Relaxed structures: amorphous C58H42 at 1.477 g/cm³

A learned potential made each cell by melting and quenching, and DFT then relaxed it at 0 K.

A cell of the glass, at a fixed density (C83H60), relaxed in r2SCAN+rVV10:
143
Lattice="10.5934 0 0 0 10.5934 0 0 0 10.5934" pbc="T T T"
C 2.373 10.444 0.027
H 5.926 1.611 0.081
C 2.929 3.357 0.296
H 5.242 5.553 0.31
C 0.253 5.839 0.3
H 1.908 0.775 0.357
C 10.267 8.139 0.411
H 7.792 2.716 0.617
C 1.099 4.717 0.6
H 3.291 8.618 0.557
C 7.211 3.629 0.66
C 10.039 9.439 0.737
H 8.077 6 0.86
C 2.828 9.543 0.886
C 5.82 10.286 0.924
C 5.794 1.07 1.003
C 0.113 6.991 1.219
H 7.828 8.443 1.407
C 3.117 3.889 1.621
H 8.63 0.941 1.701
H 2.438 5.906 1.716
C 7.428 6.328 1.667
C 7.098 7.709 1.742
C 2.001 4.89 1.799
C 6.582 4.053 1.92
H 2.762 9.686 1.961
C 10.288 10.177 1.998
C 5.86 8.13 2.083
C 5.587 9.559 2.098
C 5.57 1.776 2.181
H 9.564 2.973 2.202
C 5.5 3.248 2.223
C 9.505 0.836 2.345
H 5.085 7.406 2.327
H 0.74 10.191 2.307
H 0.552 2.266 2.367
C 6.758 5.393 2.412
C 4.186 3.885 2.478
C 0.189 6.973 2.59
C 10.119 2.194 2.747
C 1.259 4.818 3.079
H 10.528 7.911 3.074
H 8.418 9.684 3.102
C 9.371 10.194 3.213
C 5.259 10.233 3.291
C 5.378 1.045 3.387
C 0.489 5.883 3.474
H 7.636 1.864 3.575
C 4.094 4.429 3.794
C 6.359 5.599 3.799
H 8.667 7.278 3.842
C 1.684 3.824 4.054
C 10.165 2.52 4.224
H 4.915 7.397 4.245
C 5.242 4.918 4.422
H 7.404 8.289 4.516
C 4.77 9.571 4.503
C 7.774 1.98 4.642
C 2.974 4.099 4.59
C 10.024 10.042 4.56
H 0.281 0.128 4.664
C 7.987 7.372 4.692
H 10.398 9.022 4.693
C 5.367 1.569 4.795
C 0.727 3.093 4.807
C 7.056 6.238 4.792
C 4.618 8.245 4.836
H 3.181 1.564 4.926
C 0.163 6.042 4.94
C 9.087 2.213 5.1
H 9.845 5.511 5.238
H 0.025 7.097 5.182
C 6.59 1.944 5.443
H 9.335 10.248 5.382
C 4.074 1.23 5.477
C 4.23 10.363 5.543
H 0.979 5.66 5.557
H 8.55 7.515 5.615
C 5.407 4.897 5.793
H 1.666 9.574 5.925
C 3.197 3.955 5.972
C 6.634 5.681 6.122
H 3.045 7.504 6.094
C 0.949 3.021 6.219
C 3.981 8.078 6.17
H 7.473 5.035 6.447
H 4.002 1.622 6.495
C 9.304 2.236 6.505
C 4.477 4.179 6.548
C 3.702 9.514 6.659
C 6.832 2.309 6.826
C 2.161 3.452 6.772
H 4.613 7.487 6.844
C 2.204 9.799 6.848
H 6.501 6.433 6.91
H 2.017 0.253 7.108
C 10.525 2.616 7.099
C 8.154 2.313 7.301
H 7.92 9.729 7.313
H 6.257 10.286 7.382
H 9.875 7.811 7.519
H 1.793 9.167 7.64
H 4.209 9.719 7.611
C 4.733 3.484 7.749
H 6.632 8.585 7.702
C 6.978 9.615 7.854
C 6.008 2.817 7.995
H 7.245 4.534 8.14
C 2.369 3.361 8.158
H 2.888 6.197 8.324
C 0.068 2.865 8.503
C 9.941 8.322 8.475
H 9.919 9.406 8.459
C 8.262 2.816 8.599
C 3.683 3.246 8.633
H 5.8 1.964 8.656
C 7.113 3.666 8.805
H 10.383 5.577 8.767
C 1.268 3.289 9.035
H 3.936 7.455 9.036
H 5.245 5.334 9.144
C 3.008 6.894 9.155
H 2.165 7.583 9.186
C 7.142 9.92 9.337
C 9.481 2.708 9.403
H 7.47 0.369 9.461
H 2.445 10.297 9.546
C 10.097 7.617 9.618
H 5.018 10.141 9.591
C 10.364 6.201 9.655
H 7.932 9.294 9.757
H 9.534 1.726 9.919
H 6.483 6.323 9.914
C 3.912 3.008 10.012
C 5.879 5.412 10.03
C 6.765 4.207 10.121
H 3.046 6.331 10.088
C 5.86 9.684 10.134
H 9.501 3.458 10.197
H 5.654 8.611 10.18
H 4.922 2.978 10.372
C 1.601 3.711 10.393
H 9.683 10.066 10.512

A cell of the glass, at a fixed density (C83H60), relaxed in r2SCAN+rVV10:
143
Lattice="10.5934 0 0 0 10.5934 0 0 0 10.5934" pbc="T T T"
C 1.49 7.692 0.078
H 9.786 8.957 0.084
H 7.692 3.912 0.282
H 6.166 4.777 0.28
C 7.116 9.27 0.34
C 1.414 10.216 0.417
C 1.336 2.116 0.504
H 1.622 4.242 0.45
C 0.085 5.884 0.635
H 5.424 7.879 0.662
H 9.545 4.14 0.779
H 3.999 1.725 0.941
C 0.667 7.038 1.041
H 7.852 9.747 1
H 6.598 1.475 1.233
C 6.267 8.36 1.16
C 9.822 4.963 1.449
H 8.258 6.542 1.385
C 0.953 10.193 1.722
H 4.969 5.755 1.796
C 0.836 2.043 1.858
C 3.893 1.405 1.97
C 8.563 5.671 1.955
H 0.463 7.425 2.037
H 3.237 0.56 2.138
H 6.563 3.005 2.117
C 6.446 1.921 2.223
H 3.969 7.147 2.233
H 0.838 9.256 2.245
C 0.671 0.77 2.399
C 6.566 8.06 2.425
H 3.995 3.52 2.614
C 0.025 4.397 2.595
C 4.667 6.403 2.627
H 9.059 2.573 2.748
C 5.112 1.509 2.793
C 0.581 3.175 2.779
H 7.414 8.575 2.88
C 3.868 2.508 2.992
C 7.895 5.295 3.047
C 7.394 1.384 3.242
C 5.875 7.06 3.294
H 0.342 0.677 3.418
H 4.125 5.792 3.357
C 8.642 1.878 3.456
H 0.006 5.043 3.475
H 8.28 4.421 3.579
C 5.36 0.625 3.922
C 6.822 5.97 3.881
H 2.507 8.52 3.921
H 8.98 7.587 4.034
H 2.12 10.216 4.123
C 6.752 0.54 4.177
C 3.14 2.333 4.235
C 0.809 2.911 4.241
H 6.138 5.174 4.186
H 5.499 7.599 4.178
H 2.395 4.354 4.335
C 2.069 9.255 4.618
H 10.427 9.512 4.58
C 9.284 1.6 4.67
C 4.347 0.266 4.78
C 2.169 3.37 4.766
H 6.71 3.373 4.877
C 0.66 8.907 4.944
C 3.262 1.187 4.967
C 10.528 2.251 5.039
C 8.762 7.14 5
C 7.619 6.344 5.137
C 7.41 0.112 5.36
C 8.677 0.7 5.565
C 4.368 9.699 5.603
H 0.574 5.391 5.697
C 0.452 7.824 5.708
C 6.459 3.324 5.938
C 2.942 9.229 5.903
H 5.56 2.711 6.05
C 9.728 7.224 5.999
H 0.197 2.135 6.085
H 5.349 5.168 6.078
C 1.456 5.73 6.242
C 1.641 7.079 6.188
C 2.601 1.028 6.257
C 2.205 3.42 6.265
C 7.418 5.631 6.325
C 5.48 9.192 6.289
C 2.885 7.808 6.412
C 6.807 9.788 6.35
H 9.23 0.507 6.477
H 7.283 2.824 6.454
C 6.233 4.72 6.548
C 2.524 10.38 6.854
C 2.307 2.22 6.963
C 2.014 4.618 6.965
C 3.995 7.313 7.017
C 9.526 6.482 7.173
C 5.184 8.098 7.191
C 8.419 5.661 7.312
H 3.979 6.34 7.506
C 7.561 9.477 7.481
H 4.053 3.697 7.603
H 8.523 9.949 7.608
H 4.893 1.293 7.841
C 5.937 4.516 8.022
H 10.281 6.476 7.953
H 10.275 3.986 8.094
C 6.012 7.843 8.277
C 2.213 10.305 8.257
C 2.058 2.175 8.36
C 4.701 4.046 8.383
C 2.06 4.617 8.368
C 8.315 4.654 8.39
H 2.399 8.203 8.446
C 7.151 8.611 8.491
C 9.344 3.791 8.614
C 5.247 0.903 8.795
H 9.929 1.756 8.832
H 5.076 10.421 8.835
H 6.313 1.113 8.889
C 6.998 4.471 8.925
H 1.932 5.554 8.893
H 9.901 8.706 8.929
C 1.949 0.935 9
H 5.737 7.059 8.977
C 2.177 9.123 8.955
H 8.195 2.043 9.088
C 1.946 3.395 9.097
C 9.198 2.448 9.261
H 4.478 3.753 9.398
H 4.698 1.388 9.6
H 9.246 10.223 9.589
C 9.29 9.136 9.727
C 7.901 8.535 9.79
H 1.801 7 9.894
H 7.986 7.472 10.062
H 0.252 5.57 10.202
H 9.37 2.421 10.345
C 6.765 4.036 10.327
C 1.74 9.004 10.294
C 1.566 0.884 10.368
H 6.212 3.093 10.361
C 1.657 3.328 10.465
H 6.521 10.071 10.482

A cell of the glass, at a fixed density (C83H60), relaxed in r2SCAN+rVV10:
143
Lattice="10.5934 0 0 0 10.5934 0 0 0 10.5934" pbc="T T T"
C 1.946 9.806 0.031
C 7.305 2.223 0.588
H 8.058 7.968 0.644
H 8.955 0.951 0.69
C 9.762 2.937 0.71
C 7.164 5.949 0.719
C 3.296 9.396 0.701
C 4.829 2.438 0.762
C 0.507 4.898 0.844
H 6.088 6.15 0.806
H 2.93 6.916 0.769
H 1.22 9.725 0.854
H 4.363 3.384 1.106
H 4.143 1.69 1.182
C 8.668 1.909 1.157
H 7.376 5.003 1.224
H 3.655 10.276 1.242
H 0.771 6.972 1.272
C 7.986 7.07 1.261
C 6.178 2.292 1.415
H 10.453 0.008 1.529
C 0.2 3.627 1.469
H 3.097 8.646 1.473
C 0.815 5.974 1.694
H 2.319 0.37 2.306
C 0.185 0.685 2.312
C 8.671 7.029 2.423
C 1.482 1.011 2.545
H 9.119 9.134 2.51
C 8.633 1.768 2.64
C 6.275 2.313 2.809
C 0.99 3.422 2.815
C 9.521 8.16 2.795
H 5.441 9.246 2.805
H 9.051 4.971 3.063
C 0.975 5.847 3.064
H 6.333 0.121 3.166
C 9.802 1.257 3.184
C 1.7 2.232 3.212
C 7.571 2.223 3.43
H 4.559 3.438 3.428
C 8.522 5.876 3.383
H 3.709 6.038 3.361
C 4.975 2.427 3.486
H 7.465 5.608 3.491
C 0.111 8.191 3.455
C 1.246 4.569 3.618
C 5.618 10.011 3.583
H 0.484 9.179 3.703
C 4.083 1.497 3.94
C 0.969 7.077 3.862
H 3.644 8.679 3.926
C 4.264 0.053 3.951
C 3.359 9.655 4.319
C 2.723 2.132 4.364
C 3.933 6.052 4.434
H 8.9 6.157 4.366
C 9.989 1.291 4.594
H 4.662 5.268 4.643
H 4.406 7.008 4.668
C 7.872 2.486 4.836
C 6.186 9.333 4.801
H 8.148 10.119 4.836
C 1.8 7.116 4.94
H 0.254 0.787 5.027
H 2.24 1.413 5.037
C 1.925 4.52 5.022
C 2.959 3.377 5.18
H 6.136 3.626 5.2
C 2.635 5.896 5.258
H 5.464 8.724 5.343
C 7.44 9.447 5.316
C 2.385 9.527 5.342
C 9.067 1.898 5.377
C 7.06 3.256 5.635
H 9.523 4.622 5.707
C 1.938 8.295 5.798
H 2.162 10.358 6.001
H 0.778 3.072 6.213
C 3.9 3.468 6.16
C 0.965 4.151 6.271
H 2.896 5.963 6.32
H 6.42 7.265 6.359
H 3.476 0.823 6.467
H 9.206 1.928 6.452
C 10.222 4.86 6.516
H 10.37 5.944 6.473
C 7.885 8.796 6.512
H 4.013 4.463 6.561
H 9.566 10.074 6.73
C 4.725 2.469 6.88
C 4.359 1.18 6.965
C 7.136 3.265 7.092
H 1.61 4.3 7.147
C 7.031 7.734 7.136
C 1.602 8.126 7.192
C 9.051 9.219 7.17
H 5.564 5.663 7.364
H 0.981 7.268 7.443
H 4.924 0.458 7.542
H 7.679 6.925 7.506
C 5.952 2.832 7.697
C 8.326 3.49 7.921
C 9.453 4.549 7.858
H 8.869 5.476 8.005
H 2.671 9.769 7.991
C 4.991 5.969 8.233
C 1.967 8.964 8.182
C 6.136 8.175 8.277
H 9.749 0.878 8.38
H 3.946 4.122 8.368
C 9.539 8.754 8.377
H 6.997 10.113 8.549
C 4.108 5.087 8.804
C 5.169 7.255 8.777
H 9.112 7.862 8.834
C 10.559 0.4 8.92
C 6.244 9.405 8.885
H 1.141 2.185 9.014
C 5.928 2.57 9.126
C 8.355 2.929 9.186
C 1.07 1.142 9.311
C 10.135 4.363 9.25
C 10.433 9.554 9.258
H 3.826 2.425 9.393
C 1.281 8.945 9.508
H 0.631 6.162 9.692
C 7.19 2.466 9.823
C 4.796 2.441 9.873
C 4.334 7.626 9.873
H 1.155 7.92 9.863
C 5.355 9.795 9.908
C 9.502 3.326 9.97
C 0.277 5.201 10.05
C 3.407 5.4 9.969
C 2.017 0.618 10.157
H 7.353 5.807 10.242
H 9.902 9.494 10.236
H 5.439 0.2 10.318
H 2.78 4.655 10.442
C 4.372 8.951 10.366
H 2.797 1.246 10.549
C 3.498 6.664 10.478

A cell of the glass, at a fixed density (C82H60), relaxed in r2SCAN+rVV10:
142
Lattice="10.5531 0 0 0 10.5531 0 0 0 10.5531" pbc="T T T"
H 5.432 9.906 0.142
H 2.276 0.729 0.289
C 5.579 5.167 0.293
H 7.726 5.021 0.409
H 1.82 9.578 0.437
C 9.436 9.737 0.393
H 7.12 6.681 0.508
C 4.534 7.537 0.545
H 3.533 7.981 0.538
C 4.366 6.031 0.595
H 5.793 1.739 0.737
H 5.401 4.15 0.657
C 9.724 0.531 0.819
C 6.926 5.651 0.818
H 10.084 7.762 0.807
H 0.726 2.797 0.933
C 5.68 9.608 1.159
H 3.593 3.392 1.3
H 0.853 6.737 1.384
C 9.647 8.594 1.355
C 3.228 5.526 1.471
C 5.328 8.311 1.566
C 6.108 1.438 1.727
H 9.341 3.63 1.718
H 8.649 8.237 1.672
H 7.005 5.618 1.907
C 3.232 4.119 2.033
C 6.124 0.061 2.052
C 9.83 0.754 2.206
C 1.42 7.078 2.241
H 2.207 3.84 2.297
H 6.351 3.444 2.44
C 2.669 6.541 2.406
H 3.355 1.332 2.473
H 9.178 5.919 2.473
H 3.243 10.107 2.456
C 10.42 8.936 2.595
C 6.41 2.388 2.684
C 9.516 3.285 2.731
H 3.84 4.018 2.938
H 5.159 5.758 2.89
C 5.578 7.89 2.863
C 3.071 0.451 3.049
C 9.742 1.951 3.017
C 0.911 8.116 3.073
C 10.115 10.218 3.1
H 2.017 0.512 3.32
H 7.487 8.414 3.317
C 6.499 10.229 3.352
C 9.301 5.608 3.506
C 4.958 6.654 3.474
C 3.487 6.978 3.483
C 6.489 8.763 3.694
C 9.494 4.237 3.772
H 3.681 0.411 3.954
C 6.805 2.011 3.96
C 6.913 0.648 4.287
H 1.666 3.137 4.307
H 9.038 7.573 4.304
C 1.619 8.328 4.317
C 10.122 0.136 4.44
C 9.795 1.54 4.398
H 5.319 6.458 4.481
C 9.256 6.533 4.521
C 2.898 7.777 4.458
H 7.041 2.76 4.707
H 3.114 4.993 5.113
C 6.513 8.49 5.148
C 2.25 3.028 5.214
C 9.59 3.827 5.151
H 3.47 8.032 5.348
C 9.536 2.442 5.438
H 6.245 7.514 5.518
C 1.063 9.002 5.456
C 0.106 9.971 5.541
C 7.369 0.19 5.559
H 1.594 1.027 5.585
C 3.056 4.058 5.665
C 9.576 6.205 5.849
C 2.195 1.847 5.938
C 6.952 9.438 5.991
C 9.789 4.833 6.166
H 1.523 8.717 6.4
H 10.444 10.346 6.538
C 8.073 0.832 6.635
H 8.334 7.69 6.553
C 9.033 1.883 6.71
C 3.825 3.908 6.823
C 9.265 7.227 6.861
C 2.905 1.711 7.119
H 6.514 3.837 7.158
C 4.715 5.013 7.217
H 3.146 6.477 7.249
C 10.32 4.533 7.445
C 6.085 4.804 7.382
C 4.206 6.299 7.412
H 5.069 0.221 7.536
C 6.918 9.457 7.519
C 3.733 2.729 7.589
H 2.798 0.802 7.706
C 5.423 9.764 7.696
C 7.89 0.006 7.758
C 5.041 7.353 7.777
C 4.57 8.731 7.815
H 3.496 8.909 7.824
H 6.255 2.022 7.869
H 0.265 5.368 7.907
C 6.908 5.818 7.852
C 9.556 2.207 7.981
H 7.95 5.6 8.049
H 1.192 7.049 8.016
C 6.405 7.094 8.046
C 9.656 7.594 8.097
C 10.304 3.411 8.249
C 7.177 8.292 8.503
C 0.44 7.389 8.73
C 8.704 0.084 8.857
C 5.898 2.142 8.89
C 4.418 2.571 8.923
C 8.605 8.166 9.048
C 9.393 1.3 9.077
H 0.793 8.332 9.166
H 6.057 1.184 9.385
H 6.549 2.875 9.377
H 6.636 8.649 9.397
H 3.84 1.848 9.507
C 0.391 3.543 9.527
H 4.345 3.518 9.453
H 1.538 10.453 9.459
H 0.393 6.664 9.555
H 1.019 4.412 9.678
C 8.935 9.51 9.691
H 5.663 5.084 9.763
H 8.546 7.41 9.847
H 2.978 4.714 9.986
H 3.204 10.039 9.964
H 2.441 6.451 10.127
H 4.946 7.784 10.117
C 2.213 10.335 10.309
C 9.93 1.522 10.359
C 0.214 2.658 10.542
C 3.035 5.643 10.539

A cell of the glass, at a fixed density (C83H60), relaxed in r2SCAN+rVV10:
143
Lattice="10.5934 0 0 0 10.5934 0 0 0 10.5934" pbc="T T T"
C 0.795 0.197 0.076
H 0.184 1.095 0.072
H 5.451 1.376 0.074
H 2.921 3.117 0.179
C 1.974 3.647 0.212
C 10.071 4.925 0.274
H 3.294 9.739 0.283
H 7.807 3.264 0.417
C 6.062 4.407 0.432
C 8.755 5.293 0.438
H 2.327 7.329 0.377
C 1.767 8.267 0.358
C 6.606 8.711 0.642
C 6.479 10.228 0.647
H 5.352 6.97 0.723
C 5.218 8.055 0.735
H 5.04 4.516 0.783
H 0.816 8.112 0.885
C 6.904 3.478 0.988
C 2.553 9.4 1.048
C 1.632 10.565 1.144
C 1.593 4.318 1.354
C 0.371 5.062 1.403
H 8.362 5.351 1.449
H 8.342 7.692 1.528
C 7.4 0.142 1.685
C 7.514 8.332 1.857
H 4.163 3.258 1.992
C 4.579 8.39 2.048
H 1.105 1.787 2.146
C 6.731 2.638 2.106
C 7.619 1.429 2.223
C 3.368 8.962 2.219
C 1.726 0.902 2.281
C 0.129 5.939 2.446
H 9.849 6.583 2.403
C 8.059 9.678 2.368
H 2.766 1.204 2.467
C 2.44 4.457 2.509
C 3.695 3.98 2.643
C 6.718 7.649 2.936
H 5.393 0.775 3.142
H 4.761 5.685 3.12
C 5.401 7.863 3.111
H 1.399 0.386 3.192
C 8.595 1.615 3.229
H 2.964 9.073 3.224
C 6.003 2.813 3.286
C 8.938 9.878 3.479
H 8.674 2.635 3.584
C 4.44 4.773 3.649
C 2.142 5.358 3.598
C 1.003 6.099 3.556
H 7.254 7.036 3.655
C 9.281 0.607 3.903
C 5.595 1.57 3.859
H 10.576 2.809 4.046
H 6.584 4.753 3.973
H 4.911 7.548 4.022
C 5.738 4.065 4.079
H 0.739 6.815 4.323
H 8.338 8.111 4.44
C 9.145 8.823 4.427
H 5.396 9.759 4.489
H 9.109 4.915 4.624
C 3.274 5.249 4.609
H 2.941 0.357 4.88
C 5.688 1.167 5.146
C 10.482 2.476 5.086
H 5.69 3.766 5.133
C 10.153 0.963 5.197
H 3.023 4.369 5.237
H 6.561 7.987 5.239
H 2.854 9.063 5.252
C 5.734 10.354 5.335
C 0.822 0.089 5.352
C 2.148 0.734 5.527
H 0.84 2.736 5.548
C 9.958 8.693 5.527
H 5.587 5.919 5.566
C 3.555 6.403 5.573
C 0.74 9.327 5.586
C 9.208 4.637 5.683
C 9.39 3.169 5.837
H 5.993 1.838 5.943
C 2.087 8.634 5.892
H 10.098 5.174 6.043
C 4.818 6.551 6.003
H 8.349 5.024 6.235
C 2.452 7.192 6.217
H 8.404 0.237 6.318
H 3.692 1.832 6.342
C 6.628 8.286 6.278
C 6.407 9.744 6.318
C 2.621 1.636 6.432
C 9.25 0.899 6.536
H 1.608 6.576 6.536
C 9.306 7.98 6.628
C 8.729 2.337 6.655
C 7.956 7.804 6.905
C 5.366 7.49 7.023
H 7.137 3.663 7.24
H 6.747 10.31 7.172
C 2.817 8.265 7.254
H 9.98 7.552 7.37
H 1.206 10.463 7.449
C 2.014 2.339 7.495
C 7.647 2.765 7.604
C 4.297 8.459 7.625
H 6.892 1.992 7.775
C 9.792 0.385 7.895
C 7.551 6.953 8.003
H 3.68 5.667 8.103
C 6.157 6.698 8.065
C 0.44 10.54 8.196
C 1.618 2.977 8.459
H 7.747 0.139 8.6
H 8.041 3.017 8.596
C 2.174 8.005 8.563
C 4.906 9.288 8.6
H 9.88 4.246 8.809
H 5.912 8.913 8.793
H 4.224 4.21 8.929
C 8.401 6.414 8.943
H 2.452 7.02 8.922
C 8.75 0.311 8.985
C 4.23 5.305 8.967
C 5.641 5.798 8.991
H 9.453 6.678 8.974
H 3.842 0.497 9.152
C 4.686 10.437 9.38
C 1.587 8.777 9.54
C 0.917 10.033 9.473
H 8.692 1.232 9.576
C 1.167 3.654 9.624
C 10.535 4.299 9.671
H 8.975 10.095 9.684
H 3.684 5.583 9.877
C 6.511 5.269 9.97
C 7.884 5.628 9.959
H 7.107 8.354 10.329
C 5.569 0.314 10.442
H 4.598 8.303 10.475
